Relaxed point defects in TlSbGe3Te5 (Cm)

Each is one defect in a periodic cell, named by the atoms that it adds and removes. Nearby atoms may have rearranged, and its site needn't be the most stable one. Unless it was free, the lattice is the bulk crystal's, which may come from another functional.

Ge in place of one Tl atom (Ge16Sb5Te25Tl4, charge +1), relaxed in r2SCAN:
50
Lattice="-5.9867 0 9.4004 -7.6618 10.6607 -0.1201 -7.6618 -10.6607 -0.1201" pbc="T T T"
Tl -7.725 -2.114 -0.102
Tl -7.729 2.128 -0.095
Tl -7.73 6.321 -0.119
Ge -0.418 -0.003 0.171
Te -10.003 -4.236 0.927
Te -2.163 -2.047 0.932
Te -2.151 2.026 0.945
Te -10.023 4.245 0.926
Te -9.971 0.004 0.978
Sb -11.99 -2.115 1.84
Sb -12.013 2.104 1.845
Sb -12.002 -6.348 1.934
Sb -12.026 6.34 1.939
Sb -4.332 -0.006 2.021
Te -14.128 -0.005 2.605
Te -13.925 -4.323 2.766
Te -13.96 4.299 2.761
Te -6.306 -2.105 2.934
Te -6.27 2.086 2.928
Ge -8.791 -8.588 3.87
Ge -8.831 -4.248 3.883
Ge -8.835 -0.005 3.918
Ge -8.845 4.244 3.9
Ge -8.809 8.54 3.879
Te -18.157 -0.029 4.582
Te -10.503 -6.421 4.657
Te -10.533 -2.134 4.678
Te -10.529 2.112 4.696
Te -10.509 6.381 4.7
Ge -13.212 -0.021 5.358
Ge -13.126 -4.289 5.49
Ge -13.143 4.257 5.497
Ge -5.517 -2.14 5.686
Ge -5.5 2.126 5.674
Te -14.867 -2.153 6.153
Te -14.876 2.094 6.172
Te -7.234 -4.294 6.337
Te -7.226 4.255 6.315
Te -7.204 -0.008 6.52
Ge -17.262 -4.211 7.659
Ge -9.492 -2.089 7.727
Ge -17.257 0.008 7.666
Ge -9.49 2.131 7.707
Ge -17.232 4.25 7.684
Te -19.014 -2.1 8.289
Te -11.232 0.004 8.334
Te -19 2.073 8.295
Te -11.221 -4.259 8.388
Te -11.231 4.238 8.352
Tl -13.726 -6.347 9.271

Ge in place of one Tl atom (Ge16Sb5Te25Tl4, charge -1), relaxed in r2SCAN:
50
Lattice="-5.9867 0 9.4004 -7.6618 10.6607 -0.1201 -7.6618 -10.6607 -0.1201" pbc="T T T"
Tl -7.78 2.053 -0.075
Tl -7.777 -2.189 0.004
Te -9.443 -8.685 0.595
Te -9.672 8.642 0.775
Te -10.063 -4.344 0.968
Te -9.968 4.235 0.951
Te -10.006 -0.047 1.056
Sb -4.028 0.569 1.776
Sb -11.989 2.116 1.823
Sb -12.089 -2.249 1.89
Sb -4.509 3.676 2.02
Sb -4.381 -4.139 2.111
Te -14.091 0.002 2.688
Te -13.919 4.36 2.76
Te -14.133 -4.286 2.852
Te -6.205 -1.994 2.921
Te -6.792 2.229 3.138
Ge -8.914 -4.282 3.787
Ge -9 -0.049 3.799
Ge -8.707 -8.519 3.943
Ge -8.721 4.204 3.881
Ge -8.761 8.534 3.93
Te -18.119 0.101 4.627
Te -10.517 -6.455 4.664
Te -10.646 -2.201 4.664
Te -10.549 2.105 4.708
Te -10.623 6.533 4.79
Ge -13.227 -4.205 5.449
Ge -13.185 0 5.351
Ge -13.089 4.328 5.484
Ge -5.321 -2.222 5.589
Ge -5.614 2.214 5.708
Te -14.802 2.159 6.195
Te -7.174 -4.261 6.322
Te -14.905 -2.075 6.255
Te -7.343 4.358 6.449
Te -7.109 -0.018 6.543
Ge -17.339 -0.006 7.5
Ge -9.357 2.081 7.54
Ge -17.178 4.281 7.676
Ge -9.596 6.369 7.734
Ge -9.328 -2.062 7.778
Te -19.019 -2.139 8.249
Te -19.009 2.103 8.305
Te -11.105 -4.182 8.407
Te -11.098 0.032 8.395
Te -11.174 4.115 8.359
Tl -13.62 -6.157 9.251
Ge -6.176 -0.141 9.27
Tl -13.668 6.275 9.267

Ge in place of one Tl atom (Ge16Sb5Te25Tl4, charge -3), loosely relaxed in r2SCAN:
50
Lattice="-5.9867 0 9.4004 -7.6618 10.6607 -0.1201 -7.6618 -10.6607 -0.1201" pbc="T T T"
Tl -7.49 -6.103 -0.109
Tl -7.716 6.35 -0.091
Tl -7.72 -2.196 -0.045
Te -1.718 2.036 0.269
Te -10.018 -4.387 0.981
Te -2.055 -1.95 0.951
Te -9.973 4.285 1.011
Te -9.932 -0.09 1.126
Sb -12.041 -2.134 1.899
Sb -12.009 2.097 1.882
Sb -11.914 6.333 1.92
Sb -4.59 3.99 2.007
Sb -3.69 1.247 2.054
Te -14.022 -0.004 2.688
Te -13.883 4.289 2.805
Te -6.579 -2.194 3.02
Te -6.651 6.497 3.038
Te -6.726 2.233 3.101
Ge -9.489 -8.687 3.826
Ge -8.621 -4.067 3.825
Ge -8.871 -0.077 3.781
Ge -8.688 4.284 3.843
Ge -8.731 8.484 3.957
Te -10.66 2.124 4.562
Te -10.512 -2.199 4.659
Te -10.564 6.443 4.738
Te -10.901 -6.438 4.815
Te -18.343 -0.152 4.964
Ge -13.259 -4.235 5.473
Ge -13.038 0.057 5.506
Ge -13.04 4.185 5.546
Ge -5.462 -2.274 5.597
Ge -5.447 2.288 5.696
Te -14.726 2.101 6.212
Te -14.947 -2.055 6.336
Te -14.875 6.242 6.278
Te -7.278 4.359 6.445
Te -7.082 -0.151 6.551
Ge -9.409 1.988 7.397
Ge -9.66 -6.416 7.537
Ge -17.292 -0.053 7.469
Ge -17.134 -4.282 7.668
Ge -9.293 -1.998 7.75
Te -11.168 -0.017 8.204
Te -19.067 2.094 8.213
Te -11.057 -4.179 8.342
Te -18.936 -2.179 8.302
Te -11.132 4.094 8.335
Ge -6.109 -0.18 9.24
Tl -13.674 2.023 9.267

Ge in place of one Tl atom (Ge16Sb5Te25Tl4, charge -2, atomic moments summing to 0.6 μB), loosely relaxed in r2SCAN:
50
Lattice="-5.9867 0 9.4004 -7.6618 10.6607 -0.1201 -7.6618 -10.6607 -0.1201" pbc="T T T"
Tl -7.718 6.343 -0.089
Tl -7.703 -2.174 -0.048
Te -1.666 2.037 0.279
Te -2.052 -1.975 0.941
Te -10.002 -4.372 0.972
Te -9.995 4.28 0.972
Te -9.931 -0.072 1.117
Sb -11.981 2.086 1.845
Sb -12.036 -2.169 1.9
Sb -3.66 1.125 2.019
Sb -11.971 6.346 1.955
Sb -4.522 3.928 2.11
Te -14.029 -0.006 2.672
Te -13.904 4.279 2.774
Te -14.267 -4.168 2.897
Te -6.539 -2.179 3.012
Te -6.685 2.182 3.093
Ge -8.574 -4.039 3.811
Ge -8.894 -0.062 3.784
Ge -8.708 4.247 3.843
Ge -9.355 -8.648 3.915
Ge -8.715 8.459 3.919
Te -10.585 2.128 4.609
Te -10.495 -2.185 4.663
Te -10.54 6.425 4.706
Te -10.822 -6.468 4.825
Te -18.327 -0.113 4.935
Ge -13.166 0.043 5.426
Ge -13.254 -4.217 5.465
Ge -13.105 4.213 5.507
Ge -5.484 -2.253 5.608
Ge -5.459 2.265 5.674
Te -14.846 2.125 6.153
Te -14.946 -2.058 6.304
Te -14.892 6.267 6.277
Te -7.278 4.355 6.417
Te -7.101 -0.134 6.525
Ge -9.486 2.05 7.439
Ge -17.309 -0.046 7.472
Ge -9.618 -6.391 7.645
Ge -17.139 -4.314 7.71
Ge -9.334 -1.965 7.772
Te -18.931 -2.199 8.296
Te -11.168 0.02 8.303
Te -19.032 2.073 8.281
Te -11.075 -4.16 8.354
Te -11.16 4.108 8.39
Tl -13.486 -6.092 9.239
Ge -6.151 -0.21 9.202
Tl -13.74 2.05 9.228

Ge in place of one Te atom (Ge16Sb5Te24Tl5, charge +2), relaxed in r2SCAN:
50
Lattice="-5.9867 0 9.4004 -7.6618 10.6607 -0.1201 -7.6618 -10.6607 -0.1201" pbc="T T T"
Tl -7.723 -6.403 -0.059
Tl -7.754 -2.193 -0.101
Tl -7.658 2.065 -0.093
Tl -7.719 6.295 -0.12
Te -9.824 8.495 0.95
Te -10.027 -4.315 1.015
Te -9.88 4.128 0.972
Te -2.227 2.073 1.109
Te -9.841 -0.064 1.415
Sb -11.868 -6.382 1.915
Sb -12.079 -2.11 1.928
Sb -4.208 -0.109 1.919
Sb -12.057 2.123 1.933
Sb -11.832 6.358 1.883
Te -14.084 -0.021 2.726
Te -14.008 -4.372 2.83
Te -6.172 -2.271 2.772
Te -13.975 4.275 2.79
Te -6.326 1.881 3.066
Ge -8.76 -8.486 3.899
Ge -8.836 -4.247 3.949
Ge -8.815 4.284 3.938
Ge -8.727 8.505 3.957
Ge -9.285 0.023 4.056
Te -10.499 -6.404 4.72
Te -18.077 -0.041 4.666
Te -10.662 -2.197 4.828
Te -10.717 2.184 4.839
Te -10.467 6.393 4.764
Ge -6.981 0.204 5.204
Ge -5.504 -1.994 5.389
Ge -13.195 0.036 5.389
Ge -13.192 -4.273 5.486
Ge -13.168 4.321 5.473
Ge -5.503 2.309 5.721
Te -14.835 2.171 6.221
Te -7.197 -4.133 6.342
Te -14.875 -2.161 6.26
Te -7.263 4.279 6.408
Ge -17.229 0.002 7.407
Ge -17.18 -4.18 7.62
Ge -9.427 -2.241 7.805
Ge -9.547 2.126 7.8
Ge -17.101 4.198 7.758
Te -18.891 -2.07 8.315
Te -18.874 2.05 8.328
Te -11.211 4.216 8.395
Te -11.143 -4.306 8.483
Te -11.233 -0.1 8.48
Tl -6.567 0.097 8.45

Ge in place of one Te atom (Ge16Sb5Te24Tl5, charge +4), relaxed in r2SCAN:
50
Lattice="-5.9867 0 9.4004 -7.6618 10.6607 -0.1201 -7.6618 -10.6607 -0.1201" pbc="T T T"
Tl -7.698 2.115 -0.09
Tl -7.692 -6.387 -0.025
Tl -7.729 -2.141 -0.035
Tl -7.679 6.387 -0.045
Te -9.965 4.256 1.049
Te -9.988 -4.281 1.058
Te -2.23 -2.048 1.128
Te -2.27 2.041 1.127
Te -9.874 -0.012 1.298
Sb -4.167 -0.031 1.769
Sb -11.858 -6.304 1.854
Sb -12.113 -2.101 1.932
Sb -12.113 2.124 1.914
Sb -11.817 6.311 1.865
Te -14.119 -0.013 2.687
Te -13.999 -4.311 2.845
Te -13.947 4.276 2.805
Te -6.452 -2.15 3.143
Te -6.481 2.134 3.115
Ge -8.659 -4.069 3.934
Ge -9.347 -0.001 3.898
Ge -8.595 4.08 3.931
Ge -8.891 -8.532 3.978
Ge -8.826 8.583 4.017
Te -18.196 0.001 4.744
Ge -6.989 0.008 4.735
Te -10.652 -6.446 4.772
Te -10.588 -2.205 4.816
Te -10.59 2.177 4.823
Te -10.583 6.449 4.81
Ge -13.264 0.007 5.385
Ge -12.845 -8.11 5.515
Ge -13.185 -4.179 5.507
Ge -13.155 4.174 5.498
Ge -12.776 8.099 5.501
Te -14.896 2.102 6.242
Te -14.81 -6.335 6.326
Te -14.912 -2.125 6.303
Te -14.766 6.301 6.308
Ge -17.216 0.033 7.4
Ge -17.174 -4.147 7.636
Ge -9.542 2.164 7.727
Ge -17.156 4.243 7.659
Ge -9.509 -2.161 7.772
Tl -6.39 0.08 8.245
Te -18.869 2.091 8.34
Te -11.173 -4.267 8.444
Te -18.901 -2.057 8.357
Te -11.274 -0.041 8.399
Te -11.211 4.247 8.37

Ge in place of one Te atom (Ge16Sb5Te24Tl5, charge +3, atomic moments summing to 0.5 μB), relaxed in r2SCAN:
50
Lattice="-5.9867 0 9.4004 -7.6618 10.6607 -0.1201 -7.6618 -10.6607 -0.1201" pbc="T T T"
Tl -7.723 2.097 -0.086
Tl -7.692 -6.369 -0.019
Tl -7.744 -2.108 -0.001
Tl -7.685 6.363 -0.032
Te -9.993 -4.265 1.048
Te -9.992 4.258 1.037
Te -2.235 -2.064 1.137
Te -9.973 0.005 1.134
Te -2.248 2.067 1.099
Sb -11.835 -6.322 1.873
Sb -12.108 -2.107 1.935
Sb -4.127 -0.039 1.888
Sb -12.123 2.141 1.922
Sb -11.811 6.349 1.872
Te -14.127 -0.02 2.737
Te -14.007 -4.325 2.846
Te -13.992 4.303 2.827
Te -6.341 -2.087 3.136
Te -6.478 2.141 3.056
Ge -9.32 -0.006 3.843
Ge -8.809 -8.51 3.947
Ge -8.612 4.089 3.934
Ge -8.723 -4.192 3.991
Ge -8.795 8.581 4.001
Te -18.147 0.016 4.703
Te -10.577 -6.424 4.751
Te -10.593 -2.203 4.835
Ge -6.939 0.066 4.769
Te -10.614 2.175 4.798
Te -10.57 6.446 4.797
Ge -13.255 -0.009 5.416
Ge -12.857 -8.25 5.481
Ge -13.182 -4.23 5.517
Ge -13.159 4.18 5.506
Ge -12.741 8.137 5.496
Te -14.806 -6.419 6.313
Te -14.912 -2.154 6.318
Te -14.905 2.093 6.266
Te -14.777 6.328 6.305
Ge -17.208 0.032 7.549
Ge -17.184 -4.147 7.64
Ge -17.161 4.261 7.646
Ge -9.516 -2.127 7.732
Ge -9.553 2.148 7.753
Tl -6.459 0.144 8.129
Te -18.92 2.103 8.306
Te -11.17 -4.242 8.439
Te -18.938 -2.077 8.359
Te -11.272 -0.038 8.437
Te -11.224 4.24 8.398

Ge in place of one Te atom (Ge16Sb5Te24Tl5, charge +1, atomic moments summing to 0.6 μB), relaxed in r2SCAN:
50
Lattice="-5.9867 0 9.4004 -7.6618 10.6607 -0.1201 -7.6618 -10.6607 -0.1201" pbc="T T T"
Tl -7.728 -6.373 -0.051
Tl -7.768 -2.163 -0.074
Tl -7.734 6.288 -0.103
Tl -7.671 2.065 -0.049
Te -9.85 8.497 0.95
Te -10.034 -4.311 0.991
Te -9.917 4.144 0.955
Te -9.99 -0.047 1.06
Te -2.21 2.079 1.097
Sb -11.918 -6.398 1.93
Sb -12.059 -2.124 1.893
Sb -12.068 2.127 1.919
Sb -11.868 6.374 1.896
Sb -4.181 -0.072 1.998
Te -14.081 -0.035 2.728
Te -14.006 -4.369 2.813
Te -6.175 -2.219 2.834
Te -13.993 4.272 2.808
Te -6.298 1.937 3.078
Ge -8.742 -8.499 3.901
Ge -8.794 -4.255 3.943
Ge -9.121 0.012 3.925
Ge -8.778 4.255 3.934
Ge -8.738 8.506 3.944
Te -18.088 -0.058 4.635
Te -10.483 -6.402 4.703
Te -10.459 6.36 4.741
Te -10.593 -2.172 4.765
Te -10.634 2.126 4.783
Ge -13.171 0.014 5.394
Ge -6.979 0.189 5.443
Ge -13.181 -4.267 5.49
Ge -5.465 -1.959 5.462
Ge -13.162 4.298 5.502
Ge -5.443 2.264 5.721
Te -14.832 2.135 6.245
Te -14.875 -2.165 6.252
Te -7.196 -4.185 6.356
Te -7.236 4.273 6.409
Ge -17.208 -4.214 7.614
Ge -17.229 -0.002 7.642
Ge -17.129 4.248 7.73
Ge -9.458 -2.172 7.775
Ge -9.541 2.106 7.781
Te -18.962 -2.108 8.313
Te -18.945 2.08 8.323
Te -11.217 4.195 8.382
Te -11.161 -4.267 8.451
Te -11.238 -0.081 8.455
Tl -6.611 0.084 8.51

Ge in place of one Te atom (Ge16Sb5Te24Tl5, charge -1, atomic moments summing to 0.6 μB), relaxed in r2SCAN:
50
Lattice="-5.9867 0 9.4004 -7.6618 10.6607 -0.1201 -7.6618 -10.6607 -0.1201" pbc="T T T"
Tl -7.761 -6.318 -0.101
Tl -7.758 -2.106 -0.1
Tl -7.754 2.109 -0.094
Tl -7.767 6.347 -0.117
Tl -15.326 0.061 0.002
Te -9.962 -4.23 0.925
Te -9.949 4.259 0.929
Te -2.284 -2.12 1.007
Te -9.984 -0.002 0.956
Te -2.313 2.162 1.011
Sb -11.909 -6.382 1.887
Sb -12.251 -1.967 1.942
Sb -11.886 6.381 1.879
Sb -4.275 -0.006 2.003
Sb -12.237 1.959 1.998
Te -14.03 -4.258 2.753
Ge -14.035 -0.021 2.793
Te -13.99 4.263 2.77
Te -6.278 -2.132 2.901
Te -6.276 2.125 2.901
Ge -8.698 -8.619 3.803
Ge -8.808 -4.263 3.848
Ge -8.677 8.592 3.772
Ge -8.812 -0.017 3.934
Ge -8.823 4.248 3.851
Te -18.102 -0.017 4.512
Te -10.436 -6.451 4.603
Te -10.453 6.407 4.616
Te -10.508 -2.149 4.713
Te -10.532 2.109 4.71
Ge -13.258 -0.039 5.252
Ge -13.158 -4.257 5.439
Ge -13.118 4.252 5.44
Ge -5.506 -2.143 5.603
Ge -5.501 2.131 5.612
Te -14.874 -2.149 6.179
Te -14.825 2.076 6.154
Te -7.209 -4.292 6.305
Te -7.217 4.263 6.305
Te -7.21 -0.01 6.411
Ge -17.161 -4.22 7.729
Ge -9.523 -2.096 7.677
Ge -17.168 0.049 7.748
Ge -9.547 2.158 7.69
Ge -17.149 4.283 7.746
Te -11.229 -4.271 8.338
Te -18.929 -2.109 8.328
Te -11.235 -0.006 8.318
Te -18.925 2.132 8.303
Te -11.246 4.266 8.356

Sb in place of one Tl atom (Ge15Sb6Te25Tl4, charge +2), relaxed in r2SCAN:
50
Lattice="-5.9867 0 9.4004 -7.6618 10.6607 -0.1201 -7.6618 -10.6607 -0.1201" pbc="T T T"
Tl -7.73 -2.097 -0.105
Tl -7.733 2.128 -0.093
Sb -0.308 -0.001 0.116
Te -10.019 -4.226 0.918
Te -2.175 -2.091 0.924
Te -2.142 2.081 0.927
Te -10.032 4.253 0.919
Te -9.977 0.009 0.976
Sb -11.985 -2.112 1.841
Sb -12.01 2.12 1.841
Sb -12.015 -6.318 1.933
Sb -12.028 6.332 1.944
Sb -4.365 -0.002 2.032
Te -14.094 0.005 2.679
Te -13.928 -4.314 2.765
Te -13.967 4.299 2.757
Te -6.301 -2.094 2.931
Te -6.272 2.089 2.925
Ge -8.891 0.009 3.82
Ge -8.774 -8.595 3.885
Ge -8.839 -4.245 3.869
Ge -8.851 4.26 3.896
Ge -8.813 8.551 3.891
Te -10.495 -6.417 4.645
Te -18.164 -0.025 4.596
Te -10.548 -2.124 4.654
Te -10.54 2.124 4.676
Te -10.517 6.391 4.699
Ge -13.187 -0.027 5.439
Ge -13.117 -4.276 5.485
Ge -13.146 4.256 5.491
Ge -5.5 -2.143 5.677
Ge -5.496 2.163 5.666
Te -14.864 -2.156 6.157
Te -14.874 2.09 6.186
Te -7.241 -4.293 6.326
Te -7.238 4.277 6.308
Te -7.205 0.005 6.461
Ge -17.304 0.013 7.626
Ge -17.271 -4.23 7.653
Ge -9.493 -2.081 7.7
Ge -9.486 2.136 7.67
Ge -17.207 4.306 7.666
Te -19.042 -2.103 8.279
Te -11.229 0.013 8.324
Te -19.006 2.098 8.276
Te -11.22 4.229 8.339
Te -11.202 -4.233 8.382
Tl -13.713 -6.289 9.245
Tl -13.706 6.282 9.26

Sb in place of one Ge atom (Ge14Sb6Te25Tl5, charge -1), loosely relaxed in r2SCAN:
50
Lattice="-5.9867 0 9.4004 -7.6618 10.6607 -0.1201 -7.6618 -10.6607 -0.1201" pbc="T T T"
Tl -7.727 -6.361 -0.108
Tl -7.714 2.126 -0.111
Tl -7.72 6.323 -0.079
Tl -0.057 -0.024 0.005
Te -9.986 4.23 0.92
Te -9.958 -4.224 0.966
Te -2.323 -2.195 1.048
Te -9.996 0.066 0.951
Te -2.229 2.115 1.039
Sb -12.17 2.211 1.741
Sb -11.903 -6.426 1.871
Sb -11.982 -2.165 1.88
Sb -12.018 6.4 1.881
Sb -4.246 0.005 1.977
Te -13.913 -4.306 2.751
Te -14.065 0.013 2.776
Te -6.306 -2.126 2.872
Te -6.292 2.116 2.876
Te -6.667 -6.238 3.006
Ge -8.691 -8.527 3.874
Ge -8.711 -4.35 3.896
Ge -8.835 4.226 3.888
Ge -8.743 8.501 3.864
Ge -8.894 0.019 3.975
Te -18.112 -0.059 4.513
Te -10.515 -6.395 4.704
Te -10.649 -2.079 4.74
Te -10.51 6.361 4.686
Te -10.536 2.143 4.753
Ge -12.975 -4.315 5.397
Ge -13.037 -0.117 5.399
Ge -13.245 4.298 5.45
Ge -5.505 -2.131 5.559
Ge -5.504 2.135 5.565
Te -14.764 -2.24 6.188
Te -14.864 2.087 6.243
Te -7.228 -0.012 6.326
Te -7.161 4.248 6.294
Te -7.259 -4.231 6.401
Ge -17.134 -4.293 7.636
Sb -16.852 -0.133 7.587
Ge -17.205 4.281 7.641
Ge -9.54 -2.122 7.693
Ge -9.489 2.147 7.665
Te -18.881 -2.213 8.236
Te -11.267 -4.251 8.353
Te -11.228 0.005 8.363
Te -19.048 2.241 8.381
Te -11.2 4.239 8.362
Tl -13.766 -2.056 9.259

Sb in place of one Te atom (Ge15Sb6Te24Tl5, charge +1), relaxed in r2SCAN:
50
Lattice="-5.9867 0 9.4004 -7.6618 10.6607 -0.1201 -7.6618 -10.6607 -0.1201" pbc="T T T"
Tl -7.706 2.212 -0.097
Tl -7.72 6.425 -0.119
Te -9.917 -8.484 0.948
Te -9.956 -4.249 0.923
Te -9.972 0.031 0.946
Te -9.989 4.312 0.934
Te -2.267 -2.081 1.056
Sb -11.954 -2.124 1.908
Sb -11.987 2.134 1.919
Sb -11.983 6.426 1.929
Sb -11.968 -6.357 1.951
Sb -4.265 0.04 2.076
Te -13.984 -0.024 2.716
Te -13.975 -4.272 2.778
Te -13.957 4.263 2.769
Te -6.306 -2.119 2.93
Te -6.273 2.133 2.967
Ge -8.75 -4.316 3.839
Ge -8.756 -8.54 3.867
Ge -8.844 -0.069 3.896
Ge -8.805 4.221 3.879
Ge -8.788 8.507 3.884
Te -10.484 -2.196 4.644
Te -18.129 0 4.555
Te -10.463 -6.412 4.66
Te -10.514 2.09 4.672
Te -10.494 6.374 4.684
Ge -13.141 -0.053 5.426
Ge -13.172 -4.329 5.474
Ge -13.105 4.195 5.483
Ge -5.605 -2.202 5.625
Ge -5.581 1.975 5.67
Te -14.875 -2.186 6.184
Te -14.828 2.072 6.184
Te -7.22 -4.374 6.317
Sb -7.333 -0.147 6.279
Te -7.219 4.169 6.302
Ge -17.171 -4.205 7.674
Ge -17.174 0.047 7.712
Ge -17.186 4.34 7.71
Ge -9.43 -1.956 7.823
Ge -9.467 2.195 7.841
Te -18.889 -2.096 8.291
Te -18.918 2.145 8.298
Te -11.201 -4.209 8.424
Te -11.205 0.05 8.418
Te -11.218 4.281 8.39
Tl -13.699 -6.298 9.238
Tl -13.709 -2.066 9.249
Tl -6.171 0.092 9.22

Te in place of one Tl atom (Ge15Sb5Te26Tl4, charge +1), loosely relaxed in r2SCAN:
50
Lattice="-5.9867 0 9.4004 -7.6618 10.6607 -0.1201 -7.6618 -10.6607 -0.1201" pbc="T T T"
Tl -7.71 -6.451 -0.117
Tl -7.706 -2.168 -0.061
Tl -7.734 2.126 -0.099
Tl -7.713 6.416 -0.087
Te -2.184 -1.939 0.932
Te -9.969 4.264 0.912
Te -9.978 -4.292 0.983
Te -9.929 -0.037 1.018
Te -2.417 2.237 1.133
Sb -12.03 -2.192 1.83
Sb -11.954 2.091 1.841
Sb -11.987 -6.415 1.884
Sb -11.999 6.341 1.945
Sb -4.329 0.071 1.974
Te -14.073 0.034 2.685
Te -14.079 -4.223 2.837
Te -13.907 4.302 2.764
Te -6.301 -2.156 2.948
Te -6.396 2.146 2.992
Ge -8.888 -0.001 3.771
Ge -8.882 -8.527 3.897
Ge -8.856 -4.22 3.873
Ge -8.68 4.231 3.884
Ge -8.693 8.505 3.89
Te -18.164 -0.009 4.592
Te -10.605 -6.372 4.709
Te -10.554 -2.119 4.666
Te -10.467 2.117 4.687
Te -10.432 6.386 4.716
Ge -13.14 -4.267 5.447
Ge -13.23 0.03 5.418
Ge -13.127 4.264 5.521
Ge -5.363 -2.256 5.623
Ge -5.413 2.173 5.611
Te -14.904 -2.091 6.24
Te -14.874 2.145 6.202
Te -7.203 -4.317 6.376
Te -7.047 -0.094 6.432
Te -7.191 4.269 6.358
Ge -17.094 -4.303 7.517
Ge -17.189 -0.097 7.504
Ge -9.529 -2.08 7.636
Ge -9.523 2.18 7.728
Ge -17.197 4.277 7.664
Te -18.827 -2.25 8.168
Te -11.252 0.011 8.341
Te -18.937 1.998 8.282
Te -11.236 4.261 8.329
Te -11.197 -4.25 8.414
Te -6.18 -0.122 9.266

Te in place of one Tl atom (Ge15Sb5Te26Tl4, charge +3), loosely relaxed in r2SCAN:
50
Lattice="-5.9867 0 9.4004 -7.6618 10.6607 -0.1201 -7.6618 -10.6607 -0.1201" pbc="T T T"
Tl -7.726 2.107 -0.096
Te -0.307 -0.02 0.185
Te -9.78 -8.561 0.821
Te -10.007 -4.215 0.899
Te -2.171 -2.139 0.921
Te -9.982 0.003 0.948
Te -10.02 4.243 0.911
Sb -11.959 -2.132 1.849
Sb -11.989 2.126 1.844
Sb -11.954 -6.333 1.935
Sb -11.998 6.328 1.959
Sb -4.347 -0.003 2.066
Te -13.887 -4.333 2.765
Te -14.055 0.006 2.765
Te -13.95 4.295 2.757
Te -6.275 -2.102 2.904
Te -6.231 2.093 2.909
Ge -8.863 0.007 3.846
Ge -16.39 2.01 3.756
Ge -8.785 -4.263 3.871
Ge -8.821 4.267 3.903
Ge -8.8 8.55 3.877
Te -10.445 -6.437 4.612
Te -18.149 -0.041 4.592
Te -10.51 -2.13 4.651
Te -10.507 2.131 4.681
Te -10.497 6.391 4.698
Ge -13.073 -4.305 5.472
Ge -13.151 -0.066 5.483
Ge -13.113 4.236 5.487
Ge -5.497 -2.149 5.656
Ge -5.504 2.152 5.664
Te -14.831 -2.194 6.126
Te -14.837 2.06 6.18
Te -7.218 -4.305 6.321
Te -7.225 4.277 6.303
Te -7.242 -0.001 6.363
Ge -9.474 2.133 7.648
Ge -17.299 -4.214 7.673
Ge -9.486 -2.075 7.683
Ge -17.304 -0.001 7.666
Ge -17.188 4.307 7.684
Te -19.09 -2.085 8.3
Te -11.199 0.019 8.33
Te -18.998 2.098 8.287
Te -11.202 4.222 8.323
Te -11.174 -4.227 8.388
Tl -13.681 -6.271 9.239
Tl -13.712 -2.076 9.27
Tl -13.667 6.239 9.258

Te in place of one Tl atom (Ge15Sb5Te26Tl4, charge -1), relaxed in r2SCAN:
50
Lattice="-5.9867 0 9.4004 -7.6618 10.6607 -0.1201 -7.6618 -10.6607 -0.1201" pbc="T T T"
Tl -7.705 2.199 -0.083
Tl -7.699 6.601 -0.115
Tl -7.73 -2.175 -0.049
Te -9.934 -4.328 0.968
Te -9.893 4.338 0.959
Te -2.445 -2.151 1.126
Te -9.917 0.022 1.081
Te -2.395 2.118 1.101
Sb -12.036 2.155 1.84
Sb -11.925 -6.48 1.879
Sb -11.983 -2.18 1.851
Sb -11.943 6.463 1.893
Sb -4.394 0.012 2.002
Te -14.035 -0.007 2.636
Te -14.073 -4.238 2.834
Te -14.216 4.146 2.79
Te -6.351 -2.138 2.946
Te -6.443 2.134 3.018
Ge -8.732 -8.427 3.815
Ge -8.918 0.011 3.778
Ge -8.83 -4.282 3.854
Ge -8.688 4.25 3.897
Ge -8.741 8.488 3.918
Te -18.195 -0.053 4.606
Te -10.54 -6.398 4.667
Te -10.585 -2.171 4.672
Te -10.506 2.125 4.696
Te -10.444 6.396 4.734
Ge -13.172 -4.265 5.429
Ge -13.199 0.021 5.378
Ge -13.195 4.254 5.411
Ge -5.261 -2.189 5.589
Ge -5.471 2.132 5.618
Te -14.866 2.102 6.22
Te -7.151 -4.273 6.344
Te -14.892 -2.116 6.259
Te -7.25 4.24 6.383
Te -7.014 -0.089 6.453
Ge -17.144 -0.021 7.401
Ge -17.068 -4.246 7.516
Ge -9.549 2.191 7.714
Ge -17.052 4.317 7.71
Ge -9.564 -2.143 7.764
Te -18.793 -2.167 8.156
Te -18.728 2.159 8.234
Te -11.221 4.285 8.343
Te -11.242 -4.306 8.45
Te -11.309 -0.019 8.36
Te -6.132 -0.068 9.154
Tl -13.69 -6.605 9.273

Te in place of one Tl atom (Ge15Sb5Te26Tl4, charge +2, atomic moments summing to 0.6 μB), loosely relaxed in r2SCAN:
50
Lattice="-5.9867 0 9.4004 -7.6618 10.6607 -0.1201 -7.6618 -10.6607 -0.1201" pbc="T T T"
Tl -7.704 -2.113 -0.087
Tl -7.739 2.106 -0.096
Tl -7.688 6.298 -0.109
Te -0.209 -0.101 0.036
Te -9.994 -4.245 0.934
Te -2.145 -2.049 0.905
Te -10.004 4.251 0.901
Te -9.957 -0.023 0.977
Te -2.299 2.206 1.057
Sb -11.965 2.103 1.841
Sb -11.939 -6.388 1.89
Sb -12.015 -2.179 1.853
Sb -4.318 0.051 2.033
Sb -12.013 6.344 1.957
Te -14.084 0.019 2.698
Te -13.989 -4.276 2.795
Te -13.927 4.307 2.753
Te -6.295 -2.12 2.933
Te -6.284 2.109 2.94
Ge -8.875 -0.003 3.824
Ge -8.805 -8.597 3.87
Ge -8.811 -4.248 3.882
Ge -8.773 4.254 3.898
Ge -8.736 8.537 3.879
Te -10.522 -6.41 4.642
Te -18.158 -0.029 4.577
Te -10.528 -2.122 4.653
Te -10.491 2.121 4.683
Te -10.461 6.388 4.699
Ge -13.115 -4.268 5.451
Ge -13.198 -0.015 5.45
Ge -13.128 4.244 5.5
Ge -5.452 -2.192 5.641
Ge -5.459 2.173 5.642
Te -14.871 -2.13 6.185
Te -14.86 2.098 6.189
Te -7.213 4.287 6.318
Te -7.222 -4.318 6.351
Te -7.149 -0.038 6.408
Ge -17.188 -4.283 7.604
Ge -17.241 -0.044 7.628
Ge -9.503 -2.067 7.665
Ge -9.492 2.153 7.721
Ge -17.192 4.306 7.678
Te -18.952 -2.188 8.235
Te -11.231 0.02 8.325
Te -18.972 2.043 8.288
Te -11.223 4.234 8.315
Te -11.186 -4.228 8.401
Tl -13.698 -6.357 9.259
